Relaxed structures from a DFT study of an N vacancy near the interface of Si3N4 on Si(001)

They can include metastable forms and reference structures, such as a clean host or a free molecule. Learned potentials proposed many of the starting structures, and made any amorphous part.

A periodic cell (H18N71Si163, charge -1), relaxed in r2SCAN:
252
Lattice="11.5491 0 0 0 11.5491 0 0.5542 0.4135 28.1478" pbc="T T T"
Si 6.562 8.974 0.007
N 11.417 5.062 0.076
N 6.561 10.661 0.11
H 0.108 6.033 0.239
N 4.053 3.973 0.439
N 4.158 0.248 0.573
Si 9.716 0.478 0.782
Si 9.926 4.594 0.945
Si 9.709 8.491 0.938
Si 2.498 3.488 1.126
Si 5.664 3.826 1.174
Si 2.55 11.538 1.233
Si 2.824 7.739 1.32
Si 5.652 11.432 1.4
Si 5.223 7.852 1.525
Si 9.973 2.392 2.195
Si 2.132 5.677 2.336
Si 9.769 6.41 2.361
Si 6.003 1.94 2.55
Si 5.894 5.823 2.491
Si 9.633 10.217 2.469
Si 2.169 9.65 2.57
Si 2.276 1.83 2.691
Si 5.722 9.691 2.917
Si 8.042 2.171 3.712
Si 0.185 6.061 3.692
Si 0.204 2.159 3.774
Si 7.878 6.055 3.764
Si 0.1 9.885 3.759
Si 3.976 5.776 3.877
Si 7.829 9.852 3.945
Si 4.158 1.94 4.039
Si 3.848 9.738 4.213
Si 0.183 4.111 5.108
Si 7.93 4.081 5.115
Si 0.169 7.926 5.139
Si 0.167 0.229 5.184
Si 7.895 0.275 5.22
Si 7.854 7.888 5.238
Si 4.051 3.93 5.296
Si 3.954 7.702 5.312
Si 4.011 0.129 5.482
Si 9.829 4.054 6.518
Si 9.812 0.178 6.598
Si 2.067 4.025 6.563
Si 6.02 4.024 6.565
Si 2.025 7.84 6.611
Si 5.932 7.832 6.599
Si 9.81 7.853 6.553
Si 2.017 0.199 6.683
Si 6.013 0.182 6.685
Si 9.81 2.145 7.923
Si 9.812 5.941 7.942
Si 2.041 2.145 7.992
Si 5.972 2.138 7.991
Si 2.056 5.924 7.962
Si 5.966 5.925 7.964
Si 5.972 9.748 7.976
Si 2.071 9.76 7.973
Si 9.807 9.762 7.951
Si 4.003 2.136 9.319
Si 7.906 2.135 9.328
Si 4.006 5.941 9.296
Si 7.884 5.932 9.319
Si 11.713 5.918 9.343
Si 7.885 9.724 9.343
Si 4.02 9.757 9.313
Si 11.688 2.138 9.357
Si 11.719 9.73 9.353
Si 4.015 0.155 10.619
Si 7.889 0.162 10.613
Si 11.718 0.156 10.632
Si 3.991 4.06 10.702
Si 7.869 4.051 10.729
Si 4.012 7.828 10.713
Si 7.875 7.801 10.747
Si 11.714 4.048 10.755
Si 11.727 7.801 10.754
Si 5.954 0.184 11.946
Si 9.801 11.644 11.972
Si 2.095 11.715 11.98
Si 2.103 4.067 12.126
Si 5.905 4.06 12.071
Si 9.79 4.055 12.099
Si 2.114 7.809 12.14
Si 5.921 7.799 12.109
Si 9.799 7.759 12.12
Si 9.804 2.036 13.26
Si 5.879 2.089 13.334
Si 5.989 9.824 13.305
Si 2.151 2.073 13.361
Si 9.797 9.731 13.37
Si 2.053 9.817 13.372
Si 2.121 5.922 13.643
Si 5.882 5.895 13.587
Si 9.796 5.893 13.614
Si 7.861 1.978 14.532
Si 11.727 1.992 14.581
Si 4.048 9.986 14.583
Si 7.881 9.688 14.712
Si 4.021 2.138 14.818
Si 11.677 9.726 14.773
Si 7.814 5.821 14.954
Si 11.733 5.907 15.041
Si 4.022 5.92 15.142
Si 7.869 11.679 15.927
Si 4.08 8.222 16.023
Si 11.624 11.707 16.017
Si 7.914 3.696 16.08
Si 11.755 3.741 16.099
Si 7.795 7.831 16.212
Si 4.013 11.762 16.164
Si 11.718 7.944 16.365
Si 4.046 3.779 16.568
Si 9.689 0.578 17.325
Si 9.848 3.065 17.279
Si 2.265 8.653 17.425
Si 1.958 11.725 17.408
Si 6.059 11.68 17.407
Si 5.907 8.522 17.479
H 9.458 9.667 17.538
Si 6.226 3.18 17.647
Si 9.637 8.181 17.633
Si 1.892 3.266 17.709
N 6.073 10.116 18.2
N 1.856 10.198 18.297
N 6.333 1.529 18.462
N 1.741 1.61 18.456
N 2.797 7.413 18.546
N 5.685 7.353 18.738
H 6.397 6.628 18.761
H 11.658 7.047 18.839
N 9.896 3.936 18.853
N 6.718 4.346 18.899
N 1.425 4.468 18.926
H 6.743 10.113 18.982
N 4.086 5.086 19.435
Si 4.211 6.821 19.402
Si 1.381 7.256 19.532
Si 9.788 11.126 19.53
Si 8.303 4.077 19.622
Si 11.43 4.167 19.74
N 10.866 9.734 19.838
Si 1.045 10.068 19.889
N 10.778 0.885 19.974
Si 0.871 1.322 19.99
H 10.163 1.678 20.119
Si 9.779 8.266 20.122
Si 6.534 1.62 20.244
Si 5.46 4.292 20.166
Si 2.546 4.845 20.255
N 8.372 10.994 20.405
N 1.619 8.664 20.539
N 7.87 2.679 20.598
N 5.193 2.7 20.671
N 0.62 2.853 20.652
N 1.804 6.276 20.815
N 1.55 11.477 20.828
H 3.962 10.18 20.897
N 8.518 5.107 20.999
N 4.189 7.174 21.18
H 6.077 8.552 21.235
N 11.083 4.953 21.262
Si 8.259 9.643 21.418
N 5.973 0.586 21.549
Si 9.832 6.149 21.544
Si 2.595 7.694 21.52
N 5.857 5.122 21.641
H 6.586 5.823 21.576
N 6.575 9.304 21.698
N 3.165 4.349 21.812
Si 8.386 3.649 21.937
N 3.957 10.392 21.895
Si 11.31 3.387 22.015
Si 4.898 1.833 22.128
Si 4.345 5.697 22.187
Si 2.641 11.476 22.217
N 3.182 1.576 22.334
Si 5.654 10.604 22.29
N 9.819 2.749 22.351
H 11.639 8.893 22.487
Si 2.532 3.101 22.831
H 11.036 11.597 22.794
N 11.3 8.067 22.969
N 2.411 8.085 23.099
N 0.856 3.012 23.221
N 8.942 9.65 23.162
N 9.328 6.503 23.284
N 8.055 3.885 23.639
Si 9.779 8.192 23.717
N 5.438 2.086 23.806
N 2.087 10.857 23.804
N 10.894 11.58 23.803
N 8.207 1.002 23.864
Si 9.112 2.453 23.869
N 4.24 5.957 23.889
Si 1.072 7.457 23.883
N 1.349 5.813 24.049
N 6.01 10.869 24.01
Si 9.219 11.135 24.142
H 4.427 7.941 24.256
Si 2.655 9.26 24.295
Si 6.572 0.922 24.43
N 3.08 3.551 24.377
Si 8.438 5.415 24.381
H 0.595 5.28 24.47
Si 2.827 5.233 24.709
N 4.282 8.843 24.702
Si 11.993 2.758 24.838
N 7.064 6.348 24.832
Si 0.797 11.568 24.764
N 10.28 2.556 25.047
Si 5.524 5.657 24.984
Si 4.472 2.827 25.062
N 1.37 8.448 25.286
Si 5.534 9.807 25.28
N 1.291 1.503 25.547
N 10.073 8.451 25.479
N 5.26 4.165 25.777
N 8.808 10.887 25.835
N 11.961 4.109 25.889
N 9.145 4.976 25.943
N 11.887 10.735 26.132
N 6.569 1.042 26.185
Si 10.308 3.788 26.198
Si 11.635 9.059 26.218
N 3.928 1.762 26.314
N 6.978 8.879 26.261
Si 8.814 9.271 26.307
Si 6.785 7.113 26.396
N 2.825 5.373 26.458
N 5.215 6.547 26.529
N 4.742 10.602 26.535
Si 2.31 1.741 26.937
Si 8 0.423 27.012
Si 5.036 0.661 26.995
Si 4.456 5.099 27.039
H 4.021 10.069 27.002
Si 1.432 4.608 27.139
H 10.2 3.31 27.576
Si 8.602 5.131 27.621
N 7.792 6.62 27.655
Si 12 11.088 27.807
N 9.032 1.355 27.898
N 2.068 3.215 27.928
H 8.396 7.35 28.023
H 2.988 8.331 28.039
N 8.846 9.029 28.024
N 11.596 9.256 27.998
N 2.038 11.904 27.993
H 7.789 3.014 28.088
N 7.444 3.981 28.136

A periodic cell (H18N71Si163, charge +3), relaxed in r2SCAN:
252
Lattice="11.5491 0 0 0 11.5491 0 0.5542 0.4135 28.1478" pbc="T T T"
Si 6.555 8.978 0.046
N 11.414 5.051 0.092
N 6.561 10.668 0.145
H 0.088 6.03 0.233
N 4.043 3.958 0.449
N 4.15 0.245 0.59
Si 9.719 0.463 0.808
Si 9.925 4.581 0.953
Si 9.712 8.479 0.956
Si 2.489 3.478 1.132
Si 5.653 3.822 1.183
Si 2.541 11.543 1.244
Si 2.808 7.743 1.325
Si 5.639 11.436 1.426
Si 5.207 7.849 1.541
Si 9.967 2.387 2.227
Si 2.126 5.681 2.349
Si 9.763 6.403 2.384
Si 5.885 5.82 2.501
Si 9.627 10.198 2.502
Si 6 1.946 2.571
Si 2.154 9.645 2.586
Si 2.27 1.835 2.714
Si 5.71 9.681 2.939
Si 8.039 2.168 3.728
Si 0.183 6.05 3.696
Si 0.206 2.156 3.791
Si 7.871 6.051 3.77
Si 0.09 9.886 3.771
Si 3.97 5.769 3.886
Si 7.813 9.856 3.961
Si 4.156 1.939 4.051
Si 3.829 9.743 4.224
Si 0.179 4.114 5.126
Si 7.928 4.082 5.125
Si 0.161 7.925 5.15
Si 0.163 0.229 5.2
Si 7.896 0.277 5.233
Si 7.851 7.885 5.249
Si 4.047 3.928 5.31
Si 3.958 7.692 5.321
Si 4.008 0.125 5.497
Si 9.828 4.051 6.523
Si 9.808 0.175 6.603
Si 2.067 4.022 6.571
Si 6.024 4.021 6.566
Si 2.02 7.844 6.609
Si 5.932 7.832 6.605
Si 9.804 7.853 6.555
Si 2.013 0.2 6.687
Si 6.015 0.178 6.686
Si 9.812 2.14 7.923
Si 9.81 5.942 7.941
Si 2.041 2.141 7.992
Si 5.975 2.132 7.985
Si 2.059 5.925 7.96
Si 5.964 5.917 7.964
Si 5.975 9.748 7.976
Si 2.074 9.765 7.972
Si 9.81 9.765 7.952
Si 4.011 2.132 9.299
Si 7.91 2.131 9.316
Si 11.688 2.133 9.348
Si 4.01 5.939 9.288
Si 7.889 5.93 9.312
Si 11.711 5.92 9.334
Si 7.889 9.719 9.337
Si 11.718 9.726 9.345
Si 4.023 9.751 9.303
Si 4.022 0.157 10.593
Si 7.895 0.161 10.598
Si 11.726 0.156 10.618
Si 3.996 4.046 10.679
Si 7.878 4.041 10.709
Si 11.72 4.043 10.734
Si 4.018 7.826 10.695
Si 7.875 7.8 10.733
Si 11.735 7.805 10.741
Si 5.957 0.185 11.92
Si 5.917 4.056 12.038
Si 9.807 11.64 11.956
Si 2.108 11.717 11.954
Si 9.8 4.046 12.082
Si 2.11 4.052 12.095
Si 2.125 7.799 12.118
Si 5.923 7.794 12.093
Si 9.802 7.751 12.099
Si 9.815 2.028 13.25
Si 2.149 2.068 13.339
Si 5.887 2.091 13.3
Si 9.802 9.726 13.339
Si 2.077 9.819 13.328
Si 5.992 9.825 13.271
Si 2.142 5.902 13.598
Si 5.888 5.879 13.552
Si 9.809 5.887 13.583
Si 7.862 1.977 14.515
Si 11.735 1.976 14.588
Si 4.059 9.985 14.564
Si 7.878 9.687 14.68
Si 11.706 9.718 14.71
Si 4.03 2.162 14.779
Si 7.82 5.805 14.912
Si 11.766 5.88 14.988
Si 4.033 5.891 15.106
Si 7.853 11.672 15.906
Si 4.136 8.181 15.958
Si 11.634 11.665 16.002
Si 4.021 0.247 16.107
Si 7.896 3.697 16.059
Si 11.741 3.741 16.09
Si 7.799 7.813 16.155
Si 11.827 7.93 16.256
Si 4.014 3.773 16.556
Si 9.678 0.589 17.288
Si 9.823 3.091 17.27
Si 9.743 8.183 17.394
Si 2.37 8.637 17.377
H 9.54 9.674 17.352
Si 1.994 11.737 17.376
Si 6.032 11.688 17.386
Si 5.925 8.502 17.452
Si 6.195 3.203 17.621
Si 1.84 3.248 17.728
N 6.087 10.112 18.164
N 2.1 10.205 18.238
N 6.296 1.536 18.451
N 1.62 1.575 18.452
N 2.819 7.402 18.527
N 9.85 3.956 18.842
H 6.414 6.647 18.781
N 5.709 7.381 18.762
N 6.684 4.341 18.9
H 11.661 7.126 18.873
H 6.824 10.061 18.873
N 1.392 4.45 18.954
N 4.064 5.1 19.425
Si 4.224 6.829 19.409
Si 9.961 10.933 19.365
Si 1.421 7.299 19.535
N 11.172 9.703 19.487
Si 8.269 4.08 19.618
Si 11.38 4.167 19.735
Si 9.992 8.387 19.787
Si 1.283 10.087 19.792
Si 0.758 1.272 20.009
N 10.645 0.711 20.17
H 10.01 1.504 20.228
Si 6.423 1.71 20.209
Si 5.42 4.312 20.16
N 8.829 9.78 20.219
Si 2.526 4.87 20.255
N 1.728 8.695 20.537
N 7.826 2.664 20.593
N 0.467 2.806 20.62
N 5.111 2.724 20.676
N 1.79 6.301 20.816
N 1.581 11.488 20.798
H 6.166 8.908 20.894
H 3.968 10.223 20.901
N 8.477 5.107 21.004
N 4.204 7.156 21.19
N 11.049 4.978 21.253
N 5.991 0.594 21.517
Si 2.626 7.688 21.54
N 5.844 5.094 21.649
H 6.542 5.826 21.575
Si 9.777 6.138 21.573
Si 8.182 9.603 21.743
N 3.13 4.354 21.809
N 6.535 9.325 21.75
Si 8.324 3.651 21.949
N 3.946 10.417 21.903
Si 11.26 3.394 22.015
Si 4.882 1.844 22.147
Si 4.333 5.681 22.202
Si 2.622 11.491 22.231
Si 5.602 10.66 22.344
N 3.172 1.581 22.352
N 9.765 2.764 22.354
H 11.635 8.918 22.561
Si 2.51 3.108 22.836
H 11.01 11.625 22.818
N 11.3 8.059 22.989
N 2.417 8.085 23.112
N 0.826 3.007 23.204
N 9.306 6.496 23.305
N 8.934 9.621 23.262
N 8.008 3.884 23.656
N 5.435 2.075 23.813
Si 9.819 8.129 23.8
N 2.081 10.855 23.809
N 10.895 11.561 23.829
N 8.21 0.993 23.88
Si 9.088 2.473 23.884
N 4.228 5.952 23.897
Si 1.087 7.449 23.9
N 6.025 10.869 24.026
N 1.339 5.804 24.056
Si 9.246 11.18 24.243
H 4.435 7.946 24.256
Si 2.659 9.26 24.31
N 3.064 3.546 24.379
Si 8.399 5.401 24.415
Si 6.574 0.929 24.464
H 0.586 5.285 24.497
Si 2.818 5.229 24.722
N 4.293 8.851 24.697
Si 11.982 2.76 24.836
N 7.046 6.36 24.845
Si 0.807 11.564 24.789
N 10.265 2.556 25.05
Si 5.507 5.662 25
Si 4.457 2.827 25.071
N 1.377 8.445 25.299
Si 5.539 9.799 25.31
N 1.283 1.507 25.549
N 10.076 8.438 25.521
N 5.249 4.164 25.782
N 11.948 4.107 25.895
N 8.814 10.882 25.886
N 9.129 4.97 25.954
N 6.571 1.041 26.208
Si 10.296 3.785 26.209
N 11.89 10.728 26.152
N 3.921 1.758 26.319
N 6.977 8.883 26.276
Si 11.655 9.052 26.251
Si 6.769 7.115 26.419
Si 8.809 9.258 26.351
N 2.814 5.367 26.466
N 5.2 6.545 26.545
N 4.74 10.604 26.549
Si 2.302 1.741 26.945
Si 5.028 0.664 27.013
H 4.016 10.072 27.014
Si 7.995 0.429 27.056
Si 1.423 4.602 27.147
Si 4.444 5.092 27.051
H 10.173 3.308 27.59
Si 8.59 5.13 27.637
N 7.785 6.62 27.668
Si 12.001 11.082 27.829
N 9.041 1.356 27.927
N 2.059 3.209 27.934
H 2.977 8.33 28.042
N 11.6 9.248 28.021
N 2.031 11.908 28.006
H 7.774 3.012 28.093
N 7.433 3.979 28.145
H 8.376 7.346 28.062
N 8.839 9.027 28.06

A periodic cell (H18N71Si163, charge +3), relaxed in r2SCAN:
252
Lattice="11.5491 0 0 0 11.5491 0 0.5542 0.4135 28.1478" pbc="T T T"
Si 6.568 8.996 0.019
N 6.823 3.556 0.059
N 11.386 5.006 0.092
N 6.557 10.686 0.101
H 0.073 5.982 0.235
N 4.004 3.929 0.482
N 4.156 0.231 0.563
Si 9.729 0.433 0.784
Si 9.71 8.469 0.924
Si 9.914 4.541 0.982
Si 2.444 3.449 1.143
Si 5.602 3.814 1.242
Si 2.548 11.52 1.223
Si 2.812 7.735 1.321
Si 5.646 11.441 1.401
Si 5.216 7.86 1.53
Si 9.957 2.35 2.237
Si 2.114 5.676 2.352
Si 9.753 6.393 2.379
Si 5.867 5.832 2.516
Si 9.634 10.176 2.489
Si 5.981 1.931 2.597
Si 2.16 9.636 2.584
Si 2.254 1.801 2.716
Si 5.718 9.691 2.925
Si 8.029 2.159 3.738
Si 0.173 6.056 3.697
Si 0.197 2.141 3.799
Si 7.864 6.05 3.773
Si 0.094 9.884 3.768
Si 3.954 5.777 3.896
Si 7.818 9.857 3.955
Si 4.134 1.929 4.064
Si 3.839 9.748 4.218
Si 0.177 4.113 5.123
Si 7.927 4.081 5.129
Si 0.159 0.221 5.21
Si 7.895 0.272 5.241
Si 0.161 7.927 5.154
Si 7.851 7.887 5.249
Si 4.042 3.929 5.313
Si 3.957 7.701 5.325
Si 4.002 0.119 5.51
Si 9.828 4.057 6.527
Si 9.806 0.179 6.614
Si 2.063 4.031 6.573
Si 6.021 4.027 6.569
Si 5.933 7.842 6.607
Si 2.02 7.859 6.614
Si 9.804 7.864 6.56
Si 2.008 0.203 6.699
Si 6.013 0.183 6.694
Si 9.815 2.148 7.931
Si 9.816 5.95 7.945
Si 5.978 2.141 7.992
Si 2.042 2.152 7.997
Si 2.063 5.936 7.963
Si 5.97 5.927 7.966
Si 2.074 9.773 7.986
Si 5.977 9.756 7.986
Si 9.812 9.771 7.963
Si 7.912 2.146 9.325
Si 4.012 2.153 9.306
Si 7.894 5.946 9.317
Si 11.717 5.938 9.34
Si 4.015 5.96 9.29
Si 7.891 9.733 9.347
Si 4.024 9.77 9.315
Si 11.69 2.149 9.358
Si 11.719 9.741 9.36
Si 4.024 0.179 10.603
Si 7.9 0.176 10.608
Si 11.732 0.173 10.63
Si 4.004 4.071 10.683
Si 7.884 4.059 10.718
Si 11.728 4.061 10.743
Si 4.025 7.843 10.704
Si 7.883 7.815 10.743
Si 11.744 7.82 10.754
Si 5.96 0.212 11.928
Si 2.113 0.196 11.969
Si 5.922 4.085 12.047
Si 9.812 11.663 11.967
Si 2.121 4.086 12.102
Si 9.806 4.072 12.091
Si 2.136 7.824 12.132
Si 5.93 7.819 12.101
Si 9.81 7.775 12.111
Si 2.164 2.106 13.347
Si 5.898 2.118 13.307
Si 9.824 2.054 13.257
Si 2.091 9.844 13.342
Si 5.996 9.854 13.278
Si 9.815 9.752 13.352
Si 2.15 5.931 13.617
Si 5.898 5.909 13.563
Si 9.819 5.913 13.597
Si 7.871 2.019 14.525
Si 11.748 2.03 14.587
Si 4.071 10.005 14.585
Si 7.881 9.729 14.681
Si 11.72 9.752 14.725
Si 4.046 2.168 14.791
Si 7.829 5.854 14.927
Si 11.771 5.924 15.01
Si 4.047 5.911 15.121
Si 7.882 11.713 15.912
Si 4.13 8.199 15.981
Si 11.681 11.72 15.987
Si 4.054 0.262 16.138
Si 7.923 3.746 16.067
Si 11.745 3.788 16.109
Si 7.798 7.867 16.162
Si 11.816 7.971 16.29
Si 4.05 3.775 16.562
Si 9.734 0.689 17.238
H 9.588 9.805 17.194
Si 9.826 3.138 17.298
Si 9.721 8.322 17.403
Si 2.36 8.651 17.402
Si 2.018 11.749 17.397
Si 6.079 11.685 17.414
Si 5.921 8.519 17.468
Si 6.262 3.18 17.637
Si 1.863 3.268 17.713
N 6.102 10.117 18.187
N 2.072 10.212 18.26
N 6.381 1.527 18.494
N 1.671 1.603 18.467
N 2.799 7.409 18.555
N 5.683 7.367 18.754
N 1.389 4.479 18.924
H 6.447 6.705 18.865
H 11.619 7.13 18.903
H 6.827 10.088 18.916
N 9.834 3.887 18.952
N 6.723 4.281 18.958
N 4.046 5.075 19.429
Si 4.206 6.811 19.399
Si 9.944 11.227 19.361
N 11.09 9.917 19.522
Si 1.376 7.293 19.553
Si 11.4 4.187 19.742
Si 8.293 4.031 19.792
Si 9.717 8.809 19.767
Si 1.226 10.107 19.81
Si 0.841 1.32 20.034
Si 5.36 4.219 20.065
N 8.653 10.335 20.091
N 10.692 0.928 20.207
H 10.13 1.77 20.209
Si 6.43 1.668 20.257
Si 2.498 4.845 20.263
N 1.668 8.696 20.555
N 5.075 2.678 20.687
N 0.607 2.87 20.654
N 1.83 6.3 20.814
N 1.598 11.492 20.812
N 7.707 2.735 20.863
H 4.01 10.235 20.858
H 6.171 8.724 20.951
N 8.342 5.181 21.091
N 11.141 5.041 21.214
N 4.235 7.073 21.207
N 5.967 0.538 21.5
H 6.363 5.9 21.45
Si 2.646 7.692 21.526
Si 8.338 9.428 21.549
N 5.877 5.017 21.652
N 6.626 9.245 21.698
N 3.112 4.304 21.82
N 3.984 10.344 21.875
Si 11.432 3.474 22.04
Si 4.863 1.75 22.148
Si 7.397 4.027 22.052
Si 9.713 5.257 22.101
Si 4.268 5.612 22.234
Si 2.65 11.415 22.234
Si 5.684 10.557 22.289
N 3.18 1.511 22.374
H 11.605 8.759 22.433
N 9.859 3.481 22.578
H 11.085 11.548 22.768
Si 2.541 3.03 22.873
N 11.301 7.952 22.967
N 2.433 8.03 23.11
N 0.875 2.912 23.24
N 8.992 9.588 23.178
N 9.365 6.311 23.486
N 8.245 1.048 23.736
N 7.749 3.93 23.746
N 5.453 2.064 23.782
Si 9.01 2.621 23.791
Si 9.818 8.069 23.75
N 2.098 10.798 23.806
N 10.922 11.571 23.774
N 4.238 5.899 23.913
Si 1.085 7.392 23.878
N 6.072 10.839 23.984
N 1.343 5.743 24.061
Si 9.254 11.171 24.126
H 4.482 7.953 24.187
Si 2.662 9.202 24.317
Si 6.62 0.91 24.391
N 3.106 3.511 24.385
H 0.589 5.245 24.533
Si 8.336 5.389 24.575
Si 2.812 5.175 24.741
N 4.315 8.826 24.677
Si 11.902 2.697 24.843
Si 0.81 11.525 24.763
N 7.012 6.395 24.906
N 10.168 2.527 25.032
Si 4.492 2.803 25.08
Si 5.489 5.663 25.061
N 1.377 8.386 25.288
Si 5.56 9.791 25.274
N 1.254 1.472 25.549
N 10.069 8.409 25.491
N 5.249 4.151 25.818
N 8.799 10.887 25.79
N 11.893 4.054 25.895
N 6.59 1.039 26.146
N 9.05 4.877 26.057
N 11.889 10.684 26.123
Si 10.244 3.706 26.246
Si 11.645 9.007 26.222
N 3.925 1.731 26.304
N 6.972 8.884 26.277
Si 8.812 9.266 26.293
N 2.788 5.318 26.477
Si 6.734 7.128 26.484
N 4.749 10.595 26.506
N 5.167 6.528 26.604
Si 2.298 1.707 26.928
Si 8.013 0.426 26.994
Si 5.05 0.644 26.982
H 4.035 10.06 26.983
Si 1.383 4.549 27.143
Si 4.415 5.059 27.088
H 10.206 3.272 27.645
Si 8.547 5.105 27.723
N 7.773 6.619 27.714
Si 12.009 11.042 27.8
N 9.06 1.325 27.894
N 2.036 3.166 27.932
H 2.974 8.331 28.042
N 8.851 9.052 28.015
N 11.607 9.214 27.999
N 2.039 11.868 27.985
H 7.696 3 28.117
H 8.389 7.345 28.068
